Relaxed structures from a DFT study of these cases:
- (2,4-dimethylpentadienyl)(ethylcyclopentadienyl)ruthenium adsorbed on amorphous HfO2 with 6.7 OH per nm²
- the reaction O-H* + Ru(EtCp)(dmpd) → O-Ru(EtCp)* + Hdmpd (Ru(EtCp)(dmpd) = (2,4-dimethylpentadienyl)(ethylcyclopentadienyl)ruthenium) on amorphous HfO2 with 6.7 OH per nm²
- the reaction O-H* + Ru(EtCp)(dmpd) → O-Ru(dmpd)* + EtCpH (Ru(EtCp)(dmpd) = (2,4-dimethylpentadienyl)(ethylcyclopentadienyl)ruthenium) on amorphous HfO2 with 6.7 OH per nm²

They can include metastable forms and reference structures, such as a clean host or a free molecule. Learned potentials proposed many of the starting structures, and made any amorphous part.

A slab (C14H34Hf28O63Ru), relaxed in r2SCAN+rVV10 with the first 49 atoms held:
140
Lattice="11.0452 0 0 -0.3012 10.8186 0 0 0 35" pbc="T T F"
H 3.936 6.808 6
O 4.146 7.474 6.655
H 0.503 1.544 7.021
H 2.618 3.776 7.006
O 1.034 0.885 7.479
O 1.971 3.436 7.627
H 6.892 8.544 7.691
O 1.544 9.102 7.87
O 9.528 8.735 8.066
Hf 3.057 7.979 8.209
H 4.377 10.627 8.22
O 2.018 6.307 8.3
O 4.565 9.685 8.312
O 6.901 8.256 8.61
Hf -0.088 9.996 8.558
O 10.165 4.413 8.75
Hf 2.333 1.742 8.914
O 4.261 1.958 8.916
Hf 1.026 4.792 8.981
H 6.879 6.044 8.958
O 9.872 0.572 9.287
O 6.962 5.309 9.578
O 7.57 2.533 9.751
Hf 8.725 8.243 9.782
O 1.72 0.124 9.932
Hf 5.617 9.168 10.042
O 1.548 3.061 10.13
Hf 8.717 4.309 10.109
O 3.958 7.954 10.117
Hf 5.618 2.347 10.356
O 9.403 6.454 10.39
O 10.53 9.066 10.431
O 5.564 0.263 10.567
Hf 8.797 1.012 10.78
O 7.66 9.826 10.836
O 0.983 5.385 10.872
O 5.046 4.194 10.951
O 6.887 7.56 10.973
O 9.74 2.813 11.216
Hf 6.206 5.764 11.69
O 1.466 8.172 11.661
Hf 0.732 10.249 11.7
Hf -0.152 6.857 11.828
Hf 0.517 3.438 11.92
O 7.726 4.499 11.956
O 4.279 2.08 12.061
O 6.846 1.814 12.203
Hf 3.387 7.977 12.179
O 5.192 9.052 12.168
O 9.962 0.163 12.258
O 0.982 1.481 12.344
O 4.175 6.114 12.33
O 2.794 10.176 12.546
Hf 5.16 0.301 12.637
O 10.302 5.039 12.602
Hf 7.388 8.701 12.744
Hf 4.025 4.001 12.769
O 9.411 8.093 12.79
O 2.086 3.878 13.163
O 6.748 6.886 13.47
O 6.695 10.459 13.492
Hf 7.485 3.128 13.599
O 5.775 4.249 13.601
O 0.452 9.906 13.73
O 0.394 6.871 13.923
Hf 10.787 1.066 13.992
O 8.858 1.725 14.244
O -0.072 3.156 14.237
O 3.019 8.114 14.244
O 4.421 0.157 14.523
Hf 10.23 5.151 14.59
O 8.285 4.697 14.784
Hf 10.162 8.597 14.751
O 7.952 8.769 14.835
Hf 2.25 10.087 14.758
H 5.796 4.892 14.887
O 3.211 5.204 15.015
Hf 7.914 0.138 15.15
O 1.559 1.225 15.086
O 6.557 1.862 15.076
Hf 1.864 3.327 15.162
O 3.892 2.847 15.271
Hf 7.421 6.714 15.382
Hf 1.938 6.801 15.377
O 9.633 10.523 15.398
O 9.464 6.844 15.626
O 0.76 5.051 15.828
O 5.881 5.332 15.811
O 0.993 8.619 15.869
Hf 4.929 1.332 16.083
O 6.186 10.636 16.653
O 3.105 10.695 16.711
H 8.099 2.761 16.838
Hf 4.216 4.677 16.792
O 6.557 7.719 16.897
H 6.084 9.687 16.878
H 7.873 4.542 17.121
O 2.394 3.576 17.249
O 2.957 6.45 17.181
H 2.494 10.758 17.45
H 5.976 7.204 17.479
H 0.124 0.832 17.621
O 5.176 2.848 17.56
H 1.729 4.171 17.617
C 8.458 2.197 17.687
H 8.067 1.182 17.753
H 3.183 6.929 17.981
H 5.984 2.953 18.094
C 8.201 4.949 18.066
C 9.787 2.36 18.18
H 7.702 5.875 18.345
H 10.659 6.692 18.258
C 10.639 1.168 18.519
C 10.3 3.661 18.456
C 9.567 4.883 18.481
O 4.96 5.553 18.463
H 10.016 0.335 18.849
H 0.235 3.687 18.924
H 5.723 5.141 18.881
C 10.234 6.092 19.07
H 0.326 1.397 19.295
Ru 8.406 3.364 19.524
H 9.505 6.721 19.586
H -0.009 5.832 19.764
H 5.559 3.194 20.297
H 7.078 0.967 20.539
C 6.57 3.146 20.674
C 7.36 1.963 20.847
C 7.334 4.236 21.214
H 0.27 3.788 21.335
H 7.02 5.269 21.25
C 8.572 2.322 21.499
C 8.565 3.731 21.733
H 9.369 1.641 21.756
H 9.611 5.547 22.016
C -0.035 3.942 22.371
C 9.61 4.538 22.437
H 0.691 4.601 22.848
H 0.012 2.978 22.879
H 9.314 4.651 23.487

A slab (C14H34Hf28O63Ru), relaxed in r2SCAN+rVV10 with the first 49 atoms held:
140
Lattice="11.0452 0 0 -0.3012 10.8186 0 0 0 35" pbc="T T F"
H 3.936 6.808 6
O 4.146 7.474 6.655
H 0.503 1.544 7.021
H 2.618 3.776 7.006
O 1.034 0.885 7.479
O 1.971 3.436 7.627
H 6.892 8.544 7.691
O 1.544 9.102 7.87
O 9.528 8.735 8.066
Hf 3.057 7.979 8.209
H 4.377 10.627 8.22
O 2.018 6.307 8.3
O 4.565 9.685 8.312
O 6.901 8.256 8.61
Hf -0.088 9.996 8.558
O 10.165 4.413 8.75
Hf 2.333 1.742 8.914
O 4.261 1.958 8.916
Hf 1.026 4.792 8.981
H 6.879 6.044 8.958
O 9.872 0.572 9.287
O 6.962 5.309 9.578
O 7.57 2.533 9.751
Hf 8.725 8.243 9.782
O 1.72 0.124 9.932
Hf 5.617 9.168 10.042
O 1.548 3.061 10.13
Hf 8.717 4.309 10.109
O 3.958 7.954 10.117
Hf 5.618 2.347 10.356
O 9.403 6.454 10.39
O 10.53 9.066 10.431
O 5.564 0.263 10.567
Hf 8.797 1.012 10.78
O 7.66 9.826 10.836
O 0.983 5.385 10.872
O 5.046 4.194 10.951
O 6.887 7.56 10.973
O 9.74 2.813 11.216
Hf 6.206 5.764 11.69
O 1.466 8.172 11.661
Hf 0.732 10.249 11.7
Hf -0.152 6.857 11.828
Hf 0.517 3.438 11.92
O 7.726 4.499 11.956
O 4.279 2.08 12.061
O 6.846 1.814 12.203
Hf 3.387 7.977 12.179
O 5.192 9.052 12.168
O 9.968 0.162 12.257
O 0.986 1.481 12.345
O 4.171 6.112 12.327
Hf 5.147 0.298 12.635
O 10.305 5.038 12.601
O 2.8 10.179 12.551
Hf 7.382 8.695 12.745
Hf 4.023 4.005 12.766
O 9.409 8.089 12.795
O 2.086 3.874 13.165
O 6.723 6.89 13.464
O 6.688 10.458 13.485
Hf 7.487 3.129 13.597
O 5.772 4.237 13.602
O 0.457 9.906 13.732
O 0.399 6.871 13.922
Hf 10.796 1.065 13.994
O 8.863 1.722 14.234
O -0.068 3.155 14.243
O 3.025 8.112 14.243
O 4.435 0.161 14.535
Hf 10.236 5.152 14.588
O 8.282 4.724 14.757
Hf 10.166 8.593 14.754
O 7.941 8.761 14.837
Hf 2.256 10.088 14.765
H 5.797 4.87 14.906
O 3.214 5.198 15.019
Hf 7.917 0.135 15.13
O 1.572 1.224 15.086
O 6.58 1.874 15.109
Hf 1.869 3.332 15.169
O 3.899 2.849 15.299
Hf 7.434 6.693 15.371
Hf 1.945 6.799 15.381
O 9.631 10.518 15.393
O 9.473 6.839 15.626
O 0.764 5.055 15.827
O 5.893 5.303 15.829
O 1.002 8.622 15.865
Hf 4.938 1.338 16.098
O 3.132 10.677 16.717
O 6.256 10.689 16.707
Hf 4.211 4.67 16.814
H 7.436 3.679 16.914
O 6.707 7.585 17.007
H 6.154 9.762 16.992
O 2.984 6.462 17.176
O 2.369 3.587 17.257
H 8.691 1.298 17.389
C 8.307 3.517 17.526
H 2.549 10.7 17.481
O 5.101 2.824 17.603
H 1.684 4.157 17.629
H 6.123 7.066 17.585
C 9.007 2.279 17.714
H 0.817 1.367 17.9
H 3.206 6.94 17.979
C 9.065 4.52 18.211
H 5.802 2.866 18.277
H 8.814 5.57 18.275
C 10.19 2.51 18.479
O 4.984 5.533 18.47
C 0.182 1.477 18.79
C 10.209 3.903 18.793
H 10.73 0.511 18.92
H 5.684 5.093 18.965
H 6.496 0.839 19.306
H -0.09 4.406 19.392
Ru 8.31 3.02 19.635
H 1.656 2.695 19.813
H 8.118 10.394 19.841
C 6.702 1.619 20.038
C 1.052 1.804 19.995
H 1.74 0.985 20.212
H 5.807 2.086 20.429
H 7.021 5.339 20.727
C 8.496 0.004 20.843
C 7.813 1.342 20.895
H 0.439 1.979 20.883
C 7.012 4.259 20.862
H 6.014 3.853 20.964
H 9.55 0.066 21.119
H 7.704 10.124 21.528
C 8.095 3.756 21.648
C 8.38 2.359 21.718
H 9.134 5.63 21.74
H 9.279 2.084 22.263
C 9.056 4.705 22.313
H 10.053 4.274 22.417
H 8.693 4.97 23.311

A slab (C14H34Hf28O63Ru), relaxed in r2SCAN+rVV10 with the first 49 atoms held:
140
Lattice="11.0452 0 0 -0.3012 10.8186 0 0 0 35" pbc="T T F"
H 3.936 6.808 6
O 4.146 7.474 6.655
H 0.503 1.544 7.021
H 2.618 3.776 7.006
O 1.034 0.885 7.479
O 1.971 3.436 7.627
H 6.892 8.544 7.691
O 1.544 9.102 7.87
O 9.528 8.735 8.066
Hf 3.057 7.979 8.209
H 4.377 10.627 8.22
O 2.018 6.307 8.3
O 4.565 9.685 8.312
O 6.901 8.256 8.61
Hf -0.088 9.996 8.558
O 10.165 4.413 8.75
Hf 2.333 1.742 8.914
O 4.261 1.958 8.916
Hf 1.026 4.792 8.981
H 6.879 6.044 8.958
O 9.872 0.572 9.287
O 6.962 5.309 9.578
O 7.57 2.533 9.751
Hf 8.725 8.243 9.782
O 1.72 0.124 9.932
Hf 5.617 9.168 10.042
O 1.548 3.061 10.13
Hf 8.717 4.309 10.109
O 3.958 7.954 10.117
Hf 5.618 2.347 10.356
O 9.403 6.454 10.39
O 10.53 9.066 10.431
O 5.564 0.263 10.567
Hf 8.797 1.012 10.78
O 7.66 9.826 10.836
O 0.983 5.385 10.872
O 5.046 4.194 10.951
O 6.887 7.56 10.973
O 9.74 2.813 11.216
Hf 6.206 5.764 11.69
O 1.466 8.172 11.661
Hf 0.732 10.249 11.7
Hf -0.152 6.857 11.828
Hf 0.517 3.438 11.92
O 7.726 4.499 11.956
O 4.279 2.08 12.061
O 6.846 1.814 12.203
Hf 3.387 7.977 12.179
O 5.192 9.052 12.168
O 9.961 0.163 12.26
O 0.981 1.48 12.342
O 4.172 6.112 12.328
O 2.797 10.178 12.549
Hf 5.153 0.3 12.635
O 10.303 5.037 12.6
Hf 7.383 8.698 12.745
Hf 4.024 4.003 12.769
O 9.407 8.088 12.794
O 2.085 3.877 13.163
O 6.726 6.892 13.465
O 6.692 10.461 13.49
Hf 7.487 3.127 13.6
O 5.776 4.239 13.601
O 0.453 9.904 13.73
O 0.394 6.871 13.923
Hf 10.793 1.063 13.992
O 8.862 1.724 14.248
O -0.07 3.154 14.239
O 3.021 8.111 14.243
O 4.436 0.155 14.529
Hf 10.234 5.151 14.586
O 8.281 4.718 14.771
Hf 10.163 8.592 14.754
O 7.945 8.763 14.837
Hf 2.255 10.088 14.76
H 5.804 4.866 14.902
O 3.212 5.203 15.015
Hf 7.916 0.136 15.141
O 1.572 1.223 15.074
O 6.576 1.871 15.106
Hf 1.866 3.328 15.164
O 3.897 2.85 15.274
Hf 7.427 6.697 15.371
Hf 1.94 6.801 15.381
O 9.632 10.52 15.4
O 9.468 6.838 15.633
O 0.761 5.053 15.825
O 5.896 5.302 15.825
O 0.996 8.622 15.865
Hf 4.927 1.339 16.089
O 3.125 10.683 16.708
O 6.231 10.676 16.698
Hf 4.208 4.676 16.803
H 7.52 3.643 16.918
O 6.672 7.609 16.983
H 6.124 9.744 16.967
O 2.373 3.577 17.248
O 2.963 6.455 17.182
H 0.273 0.197 17.54
H 2.516 10.744 17.451
O 5.097 2.829 17.586
C 8.318 3.39 17.597
H 1.689 4.142 17.627
H 6.09 7.087 17.561
H 8.101 1.168 17.893
H 9.343 5.357 17.951
H 3.202 6.942 17.973
C 8.669 2.075 18.06
C 9.309 4.287 18.112
H 1.388 1.336 18.305
H 5.75 2.912 18.302
O 4.989 5.545 18.446
C 0.679 0.525 18.499
C 9.862 2.156 18.839
C 10.247 3.53 18.87
H 5.758 5.144 18.871
H 0.909 10.5 18.95
C 10.61 1.008 19.433
H 0.052 3.926 19.409
H 9.915 0.188 19.632
Ru 8.201 3.36 19.769
H 5.937 1.596 20.009
H 7.461 6.095 20.207
H -0.009 1.307 20.396
C 6.341 2.487 20.488
C 7.247 5.118 20.634
H 5.58 3.225 20.707
H 7.556 0.139 20.88
H 6.197 4.97 20.854
H 9.67 6.158 21.117
C 7.4 2.211 21.412
C 8.244 4.61 21.52
C 7.768 0.788 21.73
C 9.42 5.459 21.916
H 8.821 0.682 21.996
C 8.217 3.249 21.95
H 10.304 4.861 22.145
H 9.064 2.922 22.548
H 7.167 0.428 22.571
H 9.171 6.053 22.801

A slab (C14H34Hf28O63Ru), relaxed in r2SCAN+rVV10 with the first 49 atoms held:
140
Lattice="11.0452 0 0 -0.3012 10.8186 0 0 0 35" pbc="T T F"
H 3.936 6.808 6
O 4.146 7.474 6.655
H 0.503 1.544 7.021
H 2.618 3.776 7.006
O 1.034 0.885 7.479
O 1.971 3.436 7.627
H 6.892 8.544 7.691
O 1.544 9.102 7.87
O 9.528 8.735 8.066
Hf 3.057 7.979 8.209
H 4.377 10.627 8.22
O 2.018 6.307 8.3
O 4.565 9.685 8.312
O 6.901 8.256 8.61
Hf -0.088 9.996 8.558
O 10.165 4.413 8.75
Hf 2.333 1.742 8.914
O 4.261 1.958 8.916
Hf 1.026 4.792 8.981
H 6.879 6.044 8.958
O 9.872 0.572 9.287
O 6.962 5.309 9.578
O 7.57 2.533 9.751
Hf 8.725 8.243 9.782
O 1.72 0.124 9.932
Hf 5.617 9.168 10.042
O 1.548 3.061 10.13
Hf 8.717 4.309 10.109
O 3.958 7.954 10.117
Hf 5.618 2.347 10.356
O 9.403 6.454 10.39
O 10.53 9.066 10.431
O 5.564 0.263 10.567
Hf 8.797 1.012 10.78
O 7.66 9.826 10.836
O 0.983 5.385 10.872
O 5.046 4.194 10.951
O 6.887 7.56 10.973
O 9.74 2.813 11.216
Hf 6.206 5.764 11.69
O 1.466 8.172 11.661
Hf 0.732 10.249 11.7
Hf -0.152 6.857 11.828
Hf 0.517 3.438 11.92
O 7.726 4.499 11.956
O 4.279 2.08 12.061
O 6.846 1.814 12.203
Hf 3.387 7.977 12.179
O 5.192 9.052 12.168
O 9.965 0.163 12.253
O 0.987 1.478 12.338
O 4.179 6.115 12.333
O 2.796 10.173 12.546
Hf 5.161 0.3 12.632
O 10.292 5.043 12.591
Hf 4.037 3.997 12.779
O 9.4 8.094 12.793
Hf 7.379 8.7 12.754
O 2.093 3.896 13.148
O 6.737 6.884 13.474
O 6.688 10.462 13.512
Hf 7.489 3.13 13.605
O 5.788 4.257 13.61
O 0.449 9.901 13.726
O 0.384 6.876 13.918
Hf 10.785 1.058 13.981
O 8.856 1.719 14.244
O -0.071 3.155 14.194
O 3.012 8.111 14.243
O 4.413 0.165 14.52
Hf 10.225 5.159 14.575
O 8.287 4.689 14.814
Hf 10.149 8.592 14.751
O 7.934 8.757 14.848
Hf 2.242 10.079 14.751
H 5.812 4.85 14.938
O 3.209 5.223 15.015
O 1.571 1.23 15.061
O 6.569 1.885 15.116
Hf 1.864 3.323 15.132
Hf 7.917 0.139 15.169
O 3.913 2.874 15.225
Hf 7.419 6.691 15.385
Hf 1.917 6.805 15.375
O 9.628 10.508 15.371
O 9.458 6.835 15.624
O 0.753 5.036 15.798
O 5.89 5.288 15.863
O 0.989 8.622 15.864
Hf 4.914 1.337 16.06
H 10.21 2.796 16.417
O 3.109 10.672 16.702
O 6.173 10.66 16.663
Hf 4.168 4.69 16.789
H 6.058 9.723 16.909
O 6.625 7.641 16.963
O 2.367 3.538 17.214
O 2.926 6.451 17.176
C 10.025 2.168 17.272
H 7.79 2.294 17.477
H 6.037 7.135 17.543
H 2.531 10.639 17.467
O 5.029 2.798 17.612
H 1.652 4.008 17.664
C 8.726 1.865 17.814
H 1.004 1.453 17.863
C 10.982 1.427 18.026
H 3.122 6.888 18.008
H 8.301 4.991 18.346
O 4.858 5.54 18.496
H 5.004 2.739 18.569
C 8.891 0.943 18.898
C 10.291 0.681 19.016
H 5.62 5.195 18.965
C 9.077 4.865 19.101
H 9.813 5.657 19.085
H 7.203 10.195 19.178
Ru 9.935 2.902 19.298
H 6.906 0.953 19.63
H 6.715 3.692 19.6
H 10.751 0.027 19.741
C 7.789 0.307 19.683
H 0.461 5.158 19.664
H 1.582 3.739 19.785
C 0.573 4.117 19.937
C 8.633 4.268 20.323
C 7.17 3.994 20.547
H 6.655 4.891 20.905
C 8.145 0.012 21.134
C -0.089 3.571 21.079
H 8.667 10.118 21.202
H 7.004 3.194 21.271
C 9.555 3.75 21.28
H 1.445 2.138 21.511
H 8.451 0.924 21.65
H 6.993 10.399 21.663
C 0.647 2.669 22.033
H 9.122 3.228 22.129
H -0.014 1.934 22.495
H 1.114 3.258 22.829

A slab (C14H34Hf28O63Ru), relaxed in r2SCAN+rVV10 with the first 49 atoms held:
140
Lattice="11.0452 0 0 -0.3012 10.8186 0 0 0 35" pbc="T T F"
H 3.936 6.808 6
O 4.146 7.474 6.655
H 0.503 1.544 7.021
H 2.618 3.776 7.006
O 1.034 0.885 7.479
O 1.971 3.436 7.627
H 6.892 8.544 7.691
O 1.544 9.102 7.87
O 9.528 8.735 8.066
Hf 3.057 7.979 8.209
H 4.377 10.627 8.22
O 2.018 6.307 8.3
O 4.565 9.685 8.312
O 6.901 8.256 8.61
Hf -0.088 9.996 8.558
O 10.165 4.413 8.75
Hf 2.333 1.742 8.914
O 4.261 1.958 8.916
Hf 1.026 4.792 8.981
H 6.879 6.044 8.958
O 9.872 0.572 9.287
O 6.962 5.309 9.578
O 7.57 2.533 9.751
Hf 8.725 8.243 9.782
O 1.72 0.124 9.932
Hf 5.617 9.168 10.042
O 1.548 3.061 10.13
Hf 8.717 4.309 10.109
O 3.958 7.954 10.117
Hf 5.618 2.347 10.356
O 9.403 6.454 10.39
O 10.53 9.066 10.431
O 5.564 0.263 10.567
Hf 8.797 1.012 10.78
O 7.66 9.826 10.836
O 0.983 5.385 10.872
O 5.046 4.194 10.951
O 6.887 7.56 10.973
O 9.74 2.813 11.216
Hf 6.206 5.764 11.69
O 1.466 8.172 11.661
Hf 0.732 10.249 11.7
Hf -0.152 6.857 11.828
Hf 0.517 3.438 11.92
O 7.726 4.499 11.956
O 4.279 2.08 12.061
O 6.846 1.814 12.203
Hf 3.387 7.977 12.179
O 5.192 9.052 12.168
O 9.961 0.163 12.259
O 0.982 1.481 12.344
O 4.175 6.114 12.332
O 2.794 10.176 12.547
Hf 5.16 0.302 12.637
O 10.302 5.039 12.602
Hf 7.388 8.701 12.744
Hf 4.024 4.001 12.768
O 9.411 8.094 12.789
O 2.085 3.878 13.164
O 6.747 6.886 13.47
O 6.694 10.459 13.492
Hf 7.485 3.128 13.6
O 5.775 4.248 13.6
O 0.452 9.907 13.73
O 0.394 6.872 13.923
Hf 10.787 1.066 13.992
O 8.858 1.725 14.246
O -0.072 3.156 14.237
O 3.019 8.114 14.244
O 4.421 0.157 14.524
Hf 10.229 5.151 14.59
O 8.285 4.696 14.785
Hf 10.161 8.597 14.75
O 7.953 8.77 14.833
Hf 2.25 10.087 14.758
H 5.799 4.887 14.887
O 3.212 5.206 15.016
Hf 7.914 0.137 15.15
O 1.56 1.226 15.086
O 6.556 1.863 15.076
Hf 1.864 3.327 15.163
O 3.893 2.849 15.273
Hf 7.42 6.712 15.381
Hf 1.937 6.801 15.376
O 9.633 10.524 15.399
O 9.463 6.845 15.623
O 0.76 5.052 15.826
O 5.883 5.326 15.811
O 0.993 8.619 15.87
Hf 4.928 1.333 16.083
O 6.187 10.638 16.655
O 3.104 10.696 16.711
Hf 4.214 4.68 16.793
H 8.054 2.802 16.862
O 6.55 7.72 16.891
H 6.085 9.689 16.879
H 7.862 4.583 17.15
O 2.392 3.579 17.249
O 2.949 6.446 17.186
H 2.49 10.763 17.447
H 5.97 7.204 17.473
H 0.061 0.819 17.6
O 5.167 2.846 17.569
H 1.726 4.173 17.615
C 8.419 2.231 17.705
H 8.004 1.227 17.786
H 3.185 6.938 17.976
H 5.963 2.947 18.116
C 8.226 4.999 18.078
C 9.758 2.368 18.177
H 10.764 6.656 18.248
C 10.3 3.659 18.449
O 4.983 5.569 18.445
H 7.754 5.937 18.363
C 10.592 1.161 18.505
C 9.592 4.898 18.475
H 9.961 0.336 18.84
H 5.78 5.173 18.813
H 0.235 3.664 18.919
C 10.295 6.09 19.061
H 0.295 1.375 19.271
Ru 8.436 3.405 19.548
H 9.584 6.757 19.55
H 0.025 5.808 19.776
H 6.03 1.908 20.404
C 6.854 2.487 20.795
H 6.014 4.554 20.836
C 6.847 3.891 21.022
H 8.448 0.951 21.147
C 8.134 1.984 21.186
C 8.121 4.263 21.549
C 8.93 3.083 21.651
H 8.423 5.261 21.83
H 10.809 2.117 21.856
H 10.885 3.868 21.947
C 10.297 2.998 22.253
C 10.243 2.925 23.78
H 9.665 2.06 24.108
H 0.2 2.848 24.205
H 9.767 3.817 24.191

A slab (C14H34Hf28O63Ru), relaxed in r2SCAN+rVV10 with the first 49 atoms held:
140
Lattice="11.0452 0 0 -0.3012 10.8186 0 0 0 35" pbc="T T F"
H 3.936 6.808 6
O 4.146 7.474 6.655
H 0.503 1.544 7.021
H 2.618 3.776 7.006
O 1.034 0.885 7.479
O 1.971 3.436 7.627
H 6.892 8.544 7.691
O 1.544 9.102 7.87
O 9.528 8.735 8.066
Hf 3.057 7.979 8.209
H 4.377 10.627 8.22
O 2.018 6.307 8.3
O 4.565 9.685 8.312
O 6.901 8.256 8.61
Hf -0.088 9.996 8.558
O 10.165 4.413 8.75
Hf 2.333 1.742 8.914
O 4.261 1.958 8.916
Hf 1.026 4.792 8.981
H 6.879 6.044 8.958
O 9.872 0.572 9.287
O 6.962 5.309 9.578
O 7.57 2.533 9.751
Hf 8.725 8.243 9.782
O 1.72 0.124 9.932
Hf 5.617 9.168 10.042
O 1.548 3.061 10.13
Hf 8.717 4.309 10.109
O 3.958 7.954 10.117
Hf 5.618 2.347 10.356
O 9.403 6.454 10.39
O 10.53 9.066 10.431
O 5.564 0.263 10.567
Hf 8.797 1.012 10.78
O 7.66 9.826 10.836
O 0.983 5.385 10.872
O 5.046 4.194 10.951
O 6.887 7.56 10.973
O 9.74 2.813 11.216
Hf 6.206 5.764 11.69
O 1.466 8.172 11.661
Hf 0.732 10.249 11.7
Hf -0.152 6.857 11.828
Hf 0.517 3.438 11.92
O 7.726 4.499 11.956
O 4.279 2.08 12.061
O 6.846 1.814 12.203
Hf 3.387 7.977 12.179
O 5.192 9.052 12.168
O 9.969 0.161 12.257
O 0.985 1.481 12.345
O 4.171 6.112 12.326
Hf 5.146 0.298 12.635
O 10.306 5.037 12.601
O 2.8 10.178 12.551
Hf 7.382 8.695 12.745
Hf 4.023 4.006 12.764
O 9.408 8.088 12.794
O 2.087 3.872 13.166
O 6.723 6.889 13.464
O 6.688 10.458 13.485
Hf 7.487 3.128 13.598
O 5.771 4.235 13.604
O 0.458 9.905 13.732
O 0.399 6.87 13.922
Hf 10.796 1.065 13.994
O 8.863 1.721 14.232
O -0.069 3.154 14.245
O 3.025 8.112 14.243
O 4.435 0.162 14.535
Hf 10.236 5.151 14.589
O 8.281 4.725 14.757
Hf 10.167 8.592 14.754
O 7.942 8.76 14.836
Hf 2.256 10.087 14.765
H 5.798 4.868 14.908
O 3.215 5.195 15.019
Hf 7.918 0.134 15.129
O 1.572 1.223 15.086
O 6.581 1.872 15.111
Hf 1.869 3.332 15.17
O 3.899 2.847 15.308
Hf 7.433 6.693 15.371
Hf 1.946 6.798 15.381
O 9.632 10.517 15.393
O 9.472 6.839 15.627
O 0.765 5.055 15.827
O 5.894 5.301 15.831
O 1.003 8.62 15.865
Hf 4.94 1.335 16.102
O 3.133 10.675 16.718
O 6.256 10.683 16.705
Hf 4.212 4.666 16.815
H 7.446 3.655 16.907
O 6.703 7.589 17.003
H 6.156 9.755 16.987
O 2.986 6.461 17.174
O 2.369 3.588 17.259
H 8.718 1.277 17.371
C 8.319 3.495 17.516
H 2.552 10.693 17.484
O 5.106 2.821 17.606
H 1.684 4.156 17.634
H 6.12 7.071 17.582
C 9.027 2.26 17.699
H 0.849 1.374 17.879
H 3.208 6.937 17.978
C 9.073 4.499 18.205
H 5.811 2.863 18.275
H 8.815 5.547 18.276
C 10.21 2.494 18.462
O 4.978 5.53 18.474
C 0.207 1.465 18.766
C 10.221 3.886 18.784
H 10.762 0.494 18.879
H 5.673 5.091 18.974
H 6.529 0.795 19.278
H -0.081 4.391 19.385
Ru 8.325 2.987 19.623
H 1.663 2.681 19.82
H 8.156 10.358 19.813
C 6.727 1.571 20.016
C 1.067 1.781 19.982
H 1.762 0.965 20.188
H 5.828 2.03 20.407
H 7.018 5.29 20.726
C 8.232 10.784 20.815
C 7.838 1.298 20.874
H 0.447 1.933 20.869
C 7.015 4.209 20.855
H 6.019 3.795 20.95
H 9.587 0.036 21.088
H 7.75 10.08 21.5
C 8.099 3.71 21.643
C 8.395 2.314 21.705
H 9.12 5.592 21.749
H 9.296 2.044 22.249
C 9.051 4.662 22.315
H 10.052 4.24 22.415
H 8.686 4.916 23.315

A slab (C7H22Hf28O63Ru), relaxed in r2SCAN+rVV10 with the first 49 atoms held:
121
Lattice="11.0452 0 0 -0.3012 10.8186 0 0 0 35" pbc="T T F"
H 3.936 6.808 6
O 4.146 7.474 6.655
H 0.503 1.544 7.021
H 2.618 3.776 7.006
O 1.034 0.885 7.479
O 1.971 3.436 7.627
H 6.892 8.544 7.691
O 1.544 9.102 7.87
O 9.528 8.735 8.066
Hf 3.057 7.979 8.209
H 4.377 10.627 8.22
O 2.018 6.307 8.3
O 4.565 9.685 8.312
O 6.901 8.256 8.61
Hf -0.088 9.996 8.558
O 10.165 4.413 8.75
Hf 2.333 1.742 8.914
O 4.261 1.958 8.916
Hf 1.026 4.792 8.981
H 6.879 6.044 8.958
O 9.872 0.572 9.287
O 6.962 5.309 9.578
O 7.57 2.533 9.751
Hf 8.725 8.243 9.782
O 1.72 0.124 9.932
Hf 5.617 9.168 10.042
O 1.548 3.061 10.13
Hf 8.717 4.309 10.109
O 3.958 7.954 10.117
Hf 5.618 2.347 10.356
O 9.403 6.454 10.39
O 10.53 9.066 10.431
O 5.564 0.263 10.567
Hf 8.797 1.012 10.78
O 7.66 9.826 10.836
O 0.983 5.385 10.872
O 5.046 4.194 10.951
O 6.887 7.56 10.973
O 9.74 2.813 11.216
Hf 6.206 5.764 11.69
O 1.466 8.172 11.661
Hf 0.732 10.249 11.7
Hf -0.152 6.857 11.828
Hf 0.517 3.438 11.92
O 7.726 4.499 11.956
O 4.279 2.08 12.061
O 6.846 1.814 12.203
Hf 3.387 7.977 12.179
O 5.192 9.052 12.168
O 9.954 0.158 12.267
O 0.979 1.477 12.34
O 4.177 6.115 12.333
O 2.796 10.176 12.547
Hf 5.149 0.301 12.644
O 10.301 5.042 12.604
Hf 7.399 8.709 12.732
Hf 4.028 3.993 12.782
O 9.42 8.089 12.793
O 2.082 3.881 13.147
O 6.759 6.891 13.461
O 6.697 10.46 13.478
Hf 7.481 3.132 13.606
O 5.785 4.274 13.603
O 0.461 9.903 13.735
O 0.4 6.872 13.931
Hf 10.791 1.06 13.992
O -0.074 3.159 14.233
O 3.025 8.109 14.246
O 8.87 1.738 14.259
O 4.429 0.164 14.529
Hf 10.227 5.162 14.59
O 8.28 4.711 14.805
Hf 10.176 8.6 14.759
O 7.967 8.775 14.821
Hf 2.271 10.1 14.763
H 5.774 4.954 14.869
O 3.198 5.187 14.996
Hf 7.917 0.138 15.128
O 1.569 1.223 15.07
O 6.575 1.87 15.076
Hf 1.853 3.315 15.141
O 3.896 2.856 15.209
Hf 7.414 6.73 15.357
Hf 1.948 6.797 15.378
O 9.636 10.526 15.398
O 9.453 6.849 15.643
O 0.75 5.056 15.833
O 5.842 5.398 15.798
O 1.007 8.605 15.879
Hf 4.964 1.352 16.131
H 8.748 2.912 16.715
Hf 4.209 4.558 16.729
O 3.126 10.704 16.714
O 6.249 10.677 16.679
O 6.478 7.784 16.833
H 6.155 9.723 16.896
H 5.619 7.416 17.064
O 2.35 3.56 17.222
O 3.09 6.438 17.169
O 5.078 2.825 17.515
H 2.52 10.782 17.456
H 1.667 4.128 17.597
C 8.571 3.094 17.767
H 8.955 5.313 17.937
H 3.002 6.84 18.035
C 8.659 4.386 18.412
Ru 6.694 3.639 18.517
O 5.178 5.113 18.533
H 7.988 1.084 18.579
C 8.171 2.137 18.745
H 5.494 5.983 18.786
C 8.303 4.219 19.782
C 7.952 2.836 19.984
H 8.257 4.995 20.532
H 6.854 1.379 21.06
C 7.526 2.215 21.271
H 9.301 0.986 21.517
H 6.955 2.943 21.854
C 8.729 1.724 22.082
H 9.399 2.55 22.323
H 8.407 1.263 23.017
